Relaxed structures from a DFT study of the reaction C4H9S* + H2O → BuSH + OH* at a full inhibitor layer of butanethiol (bound by BuSH → C4H9S* + ½ H2; 5.9 per nm²) on bare Mo(110)

They can include metastable forms and reference structures, such as a clean host or a free molecule. Learned potentials proposed many of the starting structures, and made any amorphous part.

A slab (C32H73Mo88OS8), relaxed in r2SCAN+rVV10 with the first 44 atoms held:
202
Lattice="12.9631 0 0 -6.1003 11.8623 0 0 0 30" pbc="T T F"
Mo 6.482 0 6
Mo 9.15 0.539 6
Mo 11.819 1.078 6
Mo 1.525 1.618 6
Mo 4.194 2.157 6
Mo 6.863 2.696 6
Mo 9.532 3.235 6
Mo -0.762 3.774 6
Mo 1.906 4.314 6
Mo 4.575 4.853 6
Mo 7.244 5.392 6
Mo -3.05 5.931 6
Mo -0.381 6.47 6
Mo 2.288 7.01 6
Mo 4.956 7.549 6
Mo 7.625 8.088 6
Mo -2.669 8.627 6
Mo 0 9.166 6
Mo 2.669 9.706 6
Mo 5.338 10.245 6
Mo -4.956 10.784 6
Mo -2.288 11.323 6
Mo 0 0 8.223
Mo 2.669 0.539 8.223
Mo 5.338 1.078 8.223
Mo 8.007 1.618 8.223
Mo 10.676 2.157 8.223
Mo 0.381 2.696 8.223
Mo 3.05 3.235 8.223
Mo 5.719 3.774 8.223
Mo 8.388 4.314 8.223
Mo -1.906 4.853 8.223
Mo 0.763 5.392 8.223
Mo 3.431 5.931 8.223
Mo 6.1 6.47 8.223
Mo 8.769 7.01 8.223
Mo -1.525 7.549 8.223
Mo 1.144 8.088 8.223
Mo 3.813 8.627 8.223
Mo 6.482 9.166 8.223
Mo -3.813 9.706 8.223
Mo -1.144 10.245 8.223
Mo 1.525 10.784 8.223
Mo 4.194 11.323 8.223
Mo 11.8 1.091 10.409
Mo 1.894 4.342 10.435
Mo 4.573 4.85 10.443
Mo -3.048 5.956 10.44
Mo 2.293 6.991 10.44
Mo 7.605 8.098 10.441
Mo -2.66 8.616 10.447
Mo 0.004 9.164 10.444
Mo 2.657 9.723 10.446
Mo -2.312 11.341 10.422
Mo 0.384 11.841 10.431
Mo 9.136 0.525 10.479
Mo 1.538 1.608 10.458
Mo 4.181 2.158 10.465
Mo 6.867 2.683 10.481
Mo 9.545 3.255 10.46
Mo -0.758 3.791 10.463
Mo 7.244 5.379 10.451
Mo -0.407 6.476 10.458
Mo 4.972 7.546 10.468
Mo 5.333 10.248 10.468
Mo -4.957 10.783 10.452
Mo 3.839 8.572 12.543
Mo 5.321 1.007 12.583
Mo 7.962 1.637 12.6
Mo 10.633 2.091 12.612
Mo 0.39 2.695 12.576
Mo 3.101 3.192 12.615
Mo 8.424 4.335 12.629
Mo 0.853 5.38 12.643
Mo 6.122 6.458 12.607
Mo 8.793 6.973 12.607
Mo 1.169 8.056 12.566
Mo -3.785 9.676 12.552
Mo -1.133 10.237 12.554
Mo 6.794 11.847 12.559
Mo 5.76 3.766 12.659
Mo -1.858 4.831 12.673
Mo 3.446 5.907 12.696
Mo -1.498 7.532 12.713
Mo 6.503 9.189 12.744
Mo 1.547 10.736 12.736
Mo 4.171 11.377 12.671
Mo 2.602 0.481 12.774
S 3.931 1.809 14.403
S -1.14 3.235 14.386
S 5.178 7.957 14.439
S 0.105 9.366 14.401
S -4.93 10.888 14.364
O 2.963 11.024 14.394
S 7.237 3.436 14.567
S -2.833 6.559 14.587
S 2.179 5.135 14.674
H 8.97 0.026 14.82
H 7.252 5.621 15.572
H 2.293 7.366 15.648
H -2.708 8.73 15.649
H 0.137 11.289 15.757
H 5.018 9.852 15.869
H 1.006 0.73 15.966
C 7.146 4.621 16.003
C -2.853 7.722 16.048
C 0.096 10.234 16.046
H 3.956 3.448 16.078
C 2.089 6.373 16.056
C 5.034 8.783 16.103
C -5.097 11.51 16.111
C 3.866 2.365 16.172
C -1.379 3.429 16.218
H -1.695 4.469 16.311
H 6.129 4.516 16.393
H 1.054 6.347 16.413
H -3.869 7.645 16.447
H 6.868 11.208 16.437
H 2.855 2.146 16.525
H 10.75 2.781 16.495
H 0.749 3.542 16.512
H 4.047 8.504 16.475
H -0.888 10.034 16.478
H 2.175 9.969 16.453
H 5.92 1.936 16.611
H 9.176 4.536 16.637
H 7.102 8.652 16.648
H -3.033 11.26 16.622
H -0.817 7.497 16.677
H 4.087 6.065 16.776
C -0.132 3.164 17.043
C 1.223 9.87 16.984
C 4.94 1.807 17.084
C 8.188 4.341 17.062
C 3.059 5.956 17.148
C -1.821 7.345 17.091
C 6.125 8.404 17.078
C -4.015 11.069 17.072
H 4.804 0.731 17.233
H 0.007 2.087 17.169
H 6.12 7.319 17.229
H -4.077 9.99 17.24
H 8.167 3.278 17.335
H 2.924 4.888 17.349
H -1.906 6.275 17.313
H 1.133 8.825 17.296
H 1.247 11.828 17.849
H 8.034 6.255 18.023
H 2.06 1.031 18.195
H 5.003 3.613 18.241
H -1.943 9.202 18.17
C 1.203 10.792 18.201
H -0.293 4.918 18.264
C 7.988 5.199 18.308
H 3.004 7.791 18.277
H 5.964 10.195 18.261
C 4.907 2.537 18.428
C -0.239 3.834 18.413
C -1.988 8.131 18.387
C 5.944 9.111 18.421
C -4.139 11.822 18.397
C 2.891 6.718 18.457
H 6.978 5.033 18.705
H 3.307 10.639 18.679
H 0.24 10.688 18.717
H 1.866 6.577 18.822
H -2.992 7.943 18.783
H 4.947 8.884 18.812
H -5.151 11.685 18.796
H 3.921 2.401 18.889
H -1.183 3.544 18.888
H 1.878 3.733 18.872
H 6.983 2.216 18.97
H 10.03 5.116 19.026
H 0.059 7.991 19.088
H 8 8.916 19.075
H -2.099 11.495 19.061
H 4.91 6.372 19.167
C 2.34 10.54 19.179
C 0.919 3.505 19.344
C 5.988 2.096 19.405
C 9.019 4.921 19.393
C -0.952 7.784 19.447
C -3.117 11.412 19.449
C 3.881 6.266 19.523
C 6.994 8.723 19.452
H 0.924 2.446 19.61
H 2.286 9.534 19.603
H 5.873 1.045 19.679
H 8.98 3.876 19.714
H -0.999 6.725 19.714
H 6.932 7.66 19.695
H 3.729 5.214 19.777
H -3.266 10.38 19.77
H 2.317 11.252 20.008
H 2.914 0.188 20.333
H 5.953 2.687 20.323
H 0.861 4.081 20.271
H 8.858 5.547 20.273
H 3.784 6.849 20.441
H -1.105 8.365 20.359
H 6.872 9.286 20.38
